Relaxed structures: Mg(0001) on MgF2(110) (rutile structure)

The metal film is strained to fit the substrate, and the learned potential PET-MAD placed it. DFT then relaxed the substrate's upper half and the film's two nearest planes, with the rest of the film rigid.

The interface (72 F and 88 Mg atoms), relaxed in r2SCAN+rVV10:
160
Lattice="-6.5114 6.0764 0 -6.5114 -12.1528 0 0 0 29.8127" pbc="T T F"
F -9.766 -6.081 5.5
F -9.766 -3.042 5.5
F -3.255 -3.042 5.5
F -9.766 -0.004 5.5
F -3.255 -0.004 5.5
F -3.255 3.034 5.5
Mg -9.764 -7.599 6.635
Mg -9.764 -4.561 6.635
Mg -3.253 -4.561 6.635
Mg -9.764 -1.523 6.635
Mg -3.253 -1.523 6.635
Mg -3.253 1.515 6.635
F -7.736 -10.637 6.669
F -7.736 -7.599 6.669
F -5.281 -7.599 6.673
F -11.793 -4.56 6.673
F -7.736 -4.56 6.669
F -5.281 -4.56 6.673
F -7.736 -1.522 6.669
F -5.281 -1.522 6.673
F -1.224 -1.522 6.669
F -7.736 1.516 6.669
F -5.281 1.516 6.673
F -5.281 4.554 6.673
Mg -6.509 -9.118 6.85
Mg -6.509 -6.079 6.85
Mg -6.509 -3.041 6.85
Mg -6.509 -0.003 6.85
Mg -6.509 3.035 6.85
Mg -6.509 6.073 6.85
F -9.764 -6.079 8.052
F -9.764 -3.04 8.052
F -3.253 -3.04 8.052
F -9.764 -0.002 8.052
F -3.253 -0.002 8.052
F -3.253 3.036 8.052
F -6.511 -9.115 8.767
F -6.511 -6.077 8.767
F -6.511 -3.039 8.767
F -6.511 0 8.767
F -6.511 3.038 8.767
F -6.511 6.076 8.767
Mg -6.511 -10.634 10.04
F -11.052 -7.596 10.04
F -8.483 -7.596 10.04
Mg -6.511 -7.596 10.04
F -4.54 -7.596 10.04
Mg -9.767 -6.076 10.04
Mg -3.256 -6.076 10.04
F -11.052 -4.557 10.04
F -8.483 -4.557 10.04
Mg -6.511 -4.557 10.04
F -4.54 -4.557 10.04
Mg -9.767 -3.038 10.04
Mg -3.256 -3.038 10.04
F -8.483 -1.519 10.04
Mg -6.511 -1.519 10.04
F -4.54 -1.519 10.04
F -1.971 -1.519 10.04
Mg -3.256 0 10.04
F -8.483 1.519 10.04
Mg -6.511 1.519 10.04
F -4.54 1.519 10.04
F -1.971 1.519 10.04
Mg -3.256 3.038 10.04
Mg -6.511 4.557 10.04
F -6.498 -9.125 11.337
F -6.496 -6.086 11.327
F -6.501 -3.04 11.32
F -6.52 0.003 11.321
F -0.014 0.009 11.338
F -6.526 3.048 11.328
F -9.761 -9.116 12.008
F -9.776 -6.076 12.005
F -9.777 -3.053 12.014
F -3.251 -3.031 12.016
F -9.767 -0.007 12.014
F -3.244 0.016 12.019
F -7.76 -4.569 13.233
F -5.26 1.533 13.24
F -7.81 -10.616 13.341
Mg -6.496 -9.127 13.324
Mg -9.767 -7.594 13.265
F -7.779 -7.626 13.257
F -5.213 -7.618 13.323
Mg -6.499 -6.097 13.313
F -11.724 -4.576 13.337
Mg -9.729 -4.58 13.301
F -5.225 -4.572 13.294
Mg -3.253 -4.559 13.304
Mg -6.5 -3.046 13.298
Mg -9.742 -1.538 13.301
F -7.773 -1.523 13.264
F -5.245 -1.515 13.265
Mg -3.277 -1.502 13.307
F -1.296 -1.499 13.332
Mg -6.517 0.007 13.3
Mg -0.017 0.012 13.326
F -7.792 1.533 13.301
Mg -3.291 1.544 13.31
Mg -6.522 3.058 13.311
F -5.245 4.588 13.263
F -9.573 -6.127 14.575
F -9.632 -3.078 14.57
F -3.301 -3.026 14.57
F -9.718 -0.018 14.566
F -3.39 0.04 14.578
F -3.445 3.1 14.583
Mg -8.614 -6.504 16.435
Mg -4.438 3.453 16.439
Mg -9.119 -3.268 16.53
Mg -3.949 0.207 16.531
Mg -5.729 -7.926 16.637
Mg -6.146 -4.728 16.64
Mg -3.494 -2.986 16.573
Mg -9.561 -0.088 16.573
Mg -7.899 -9.998 16.726
Mg -11.657 -5.223 16.676
Mg -6.53 -1.549 16.666
Mg -0.811 -1.195 16.697
Mg -6.903 1.648 16.673
Mg -10.446 -6.826 19.05
Mg -4.936 -6.282 19.148
Mg -7.984 -4.883 19.127
Mg -10.987 -3.47 19.115
Mg -8.433 -1.627 19.136
Mg -2.869 -1.216 19.105
Mg -8.886 1.621 19.12
Mg -3.411 2.048 19.087
Mg -6.91 -11.491 19.24
Mg -7.477 -8.134 19.173
Mg -5.405 -3.053 19.176
Mg -5.874 0.182 19.2
Mg -6.359 3.438 19.214
Mg -8.026 -9.979 21.698
Mg -5.522 -8.109 21.698
Mg -8.527 -6.707 21.698
Mg -11.533 -5.305 21.698
Mg -6.023 -4.837 21.698
Mg -9.028 -3.435 21.698
Mg -3.519 -2.967 21.698
Mg -6.524 -1.565 21.698
Mg -1.014 -1.098 21.698
Mg -9.529 -0.163 21.698
Mg -4.019 0.304 21.698
Mg -7.025 1.707 21.698
Mg -4.52 3.576 21.698
Mg -6.858 -11.537 24.261
Mg -7.359 -8.265 24.261
Mg -10.364 -6.863 24.261
Mg -4.854 -6.395 24.261
Mg -7.859 -4.993 24.261
Mg -10.865 -3.591 24.261
Mg -5.355 -3.123 24.261
Mg -8.36 -1.721 24.261
Mg -2.851 -1.254 24.261
Mg -5.856 0.149 24.261
Mg -8.861 1.551 24.261
Mg -3.352 2.018 24.261
Mg -6.357 3.421 24.261

The substrate's slab alone (72 F and 36 Mg atoms), relaxed in r2SCAN+rVV10:
108
Lattice="-6.5114 6.0764 0 -6.5114 -12.1528 0 0 0 29.8127" pbc="T T F"
F -9.766 -6.081 5.5
F -9.766 -3.042 5.5
F -3.255 -3.042 5.5
F -9.766 -0.004 5.5
F -3.255 -0.004 5.5
F -3.255 3.034 5.5
Mg -9.764 -7.599 6.635
Mg -9.764 -4.561 6.635
Mg -3.253 -4.561 6.635
Mg -9.764 -1.523 6.635
Mg -3.253 -1.523 6.635
Mg -3.253 1.515 6.635
F -7.736 -10.637 6.669
F -7.736 -7.599 6.669
F -5.281 -7.599 6.673
F -11.793 -4.56 6.673
F -7.736 -4.56 6.669
F -5.281 -4.56 6.673
F -7.736 -1.522 6.669
F -5.281 -1.522 6.673
F -1.224 -1.522 6.669
F -7.736 1.516 6.669
F -5.281 1.516 6.673
F -5.281 4.554 6.673
Mg -6.509 -9.118 6.85
Mg -6.509 -6.079 6.85
Mg -6.509 -3.041 6.85
Mg -6.509 -0.003 6.85
Mg -6.509 3.035 6.85
Mg -6.509 6.073 6.85
F -9.764 -6.079 8.052
F -9.764 -3.04 8.052
F -3.253 -3.04 8.052
F -9.764 -0.002 8.052
F -3.253 -0.002 8.052
F -3.253 3.036 8.052
F -6.511 -9.115 8.767
F -6.511 -6.077 8.767
F -6.511 -3.039 8.767
F -6.511 0 8.767
F -6.511 3.038 8.767
F -6.511 6.076 8.767
Mg -6.511 -10.634 10.04
F -11.052 -7.596 10.04
F -8.483 -7.596 10.04
Mg -6.511 -7.596 10.04
F -4.54 -7.596 10.04
Mg -9.767 -6.076 10.04
Mg -3.256 -6.076 10.04
F -11.052 -4.557 10.04
F -8.483 -4.557 10.04
Mg -6.511 -4.557 10.04
F -4.54 -4.557 10.04
Mg -9.767 -3.038 10.04
Mg -3.256 -3.038 10.04
F -8.483 -1.519 10.04
Mg -6.511 -1.519 10.04
F -4.54 -1.519 10.04
F -1.971 -1.519 10.04
Mg -3.256 0 10.04
F -8.483 1.519 10.04
Mg -6.511 1.519 10.04
F -4.54 1.519 10.04
F -1.971 1.519 10.04
Mg -3.256 3.038 10.04
Mg -6.511 4.557 10.04
F -6.511 -9.115 11.314
F -6.511 -6.077 11.314
F -6.511 -3.039 11.314
F -6.511 -0.001 11.314
F 0 0 11.314
F -6.511 3.038 11.314
F -9.764 -6.079 12.028
F -9.764 -3.04 12.028
F -3.253 -3.04 12.028
F -9.764 -0.002 12.028
F -3.253 -0.002 12.028
F -3.253 3.036 12.028
Mg -6.507 -9.118 13.231
Mg -6.507 -6.079 13.231
Mg -6.507 -3.041 13.231
Mg -6.507 -0.003 13.231
Mg -6.507 3.035 13.231
Mg -6.507 6.073 13.231
F -7.734 -10.637 13.411
Mg -9.763 -7.6 13.445
F -7.734 -7.598 13.411
F -5.28 -7.599 13.408
F -11.792 -4.56 13.408
Mg -9.763 -4.562 13.445
F -7.734 -4.56 13.411
F -5.28 -4.56 13.408
Mg -3.252 -4.561 13.445
Mg -9.763 -1.523 13.445
F -7.734 -1.522 13.411
F -5.28 -1.522 13.408
Mg -3.252 -1.523 13.445
F -1.223 -1.522 13.411
F -7.734 1.516 13.411
F -5.28 1.516 13.408
Mg -3.252 1.515 13.445
F -5.28 4.554 13.408
F -9.764 -6.081 14.579
F -9.764 -3.043 14.579
F -3.253 -3.043 14.579
F -9.764 -0.004 14.579
F -3.253 -0.004 14.579
F -3.253 3.034 14.579

The strained film alone (52 Mg atoms), relaxed in r2SCAN+rVV10:
52
Lattice="-6.5114 6.0764 0 -6.5114 -12.1528 0 0 0 29.8127" pbc="T T F"
Mg -8.132 -10.321 16.794
Mg -5.628 -8.451 16.794
Mg -8.633 -7.049 16.794
Mg -11.638 -5.647 16.794
Mg -6.129 -5.179 16.794
Mg -9.134 -3.777 16.794
Mg -3.624 -3.31 16.794
Mg -6.63 -1.908 16.794
Mg -1.12 -1.44 16.794
Mg -9.635 -0.505 16.794
Mg -4.125 -0.038 16.794
Mg -7.13 1.364 16.794
Mg -4.626 3.234 16.794
Mg -7.52 -8.529 19.377
Mg -10.525 -7.126 19.377
Mg -5.015 -6.659 19.377
Mg -8.021 -5.257 19.377
Mg -11.026 -3.855 19.377
Mg -5.516 -3.387 19.377
Mg -8.521 -1.985 19.377
Mg -3.012 -1.517 19.377
Mg -6.017 -0.115 19.377
Mg -0.507 0.352 19.377
Mg -9.022 1.287 19.377
Mg -3.513 1.754 19.377
Mg -6.518 3.157 19.377
Mg -8.139 -10.311 21.959
Mg -5.635 -8.442 21.959
Mg -8.64 -7.039 21.959
Mg -11.645 -5.637 21.959
Mg -6.135 -5.17 21.959
Mg -9.141 -3.767 21.959
Mg -3.631 -3.3 21.959
Mg -6.636 -1.898 21.959
Mg -1.127 -1.43 21.959
Mg -9.642 -0.496 21.959
Mg -4.132 -0.028 21.959
Mg -7.137 1.374 21.959
Mg -4.633 3.244 21.959
Mg -7.471 -8.597 24.521
Mg -10.476 -7.195 24.521
Mg -4.967 -6.728 24.521
Mg -7.972 -5.325 24.521
Mg -10.977 -3.923 24.521
Mg -5.468 -3.456 24.521
Mg -8.473 -2.054 24.521
Mg -2.963 -1.586 24.521
Mg -5.968 -0.184 24.521
Mg -0.459 0.283 24.521
Mg -8.974 1.218 24.521
Mg -3.464 1.686 24.521
Mg -6.469 3.088 24.521
